Relaxed surfaces of Te4Bi5 (P-3m1)

Miller indices refer to the conventional cell with roughly a = 4.5 Å, c = 17.5 Å. A slab's termination, or an adsorbate's site, needn't be the most stable one. Unless it was free, the lattice is the bulk crystal's, which may come from another functional.

A (0001) slab (5 Bi and 4 Te atoms), relaxed in r2SCAN+rVV10 with the first 3 atoms held:
9
Lattice="4.5746 0 0 -2.2873 3.9617 0 0 0 29.1068" pbc="T T F"
Bi 0 0 12.555
Te 0 2.641 14.311
Bi 2.287 1.321 16.299
Te 0 0 7.233
Bi 0 2.641 8.765
Te 2.287 1.321 10.8
Te 0 0 17.867
Bi 0 2.641 20.324
Bi 2.287 1.321 21.913

A (0001) slab (5 Bi and 4 Te atoms), relaxed in r2SCAN+rVV10 with the first 3 atoms held:
9
Lattice="4.5746 0 0 -2.2873 3.9617 0 0 0 29.5335" pbc="T T F"
Bi 2.287 1.321 12.73
Te 0 0 14.311
Bi 0 2.641 16.726
Te 2.287 1.321 7.228
Bi 0 0 8.817
Te 0 2.641 10.809
Bi 2.287 1.321 18.315
Te 0 0 20.739
Bi 0 2.641 22.165
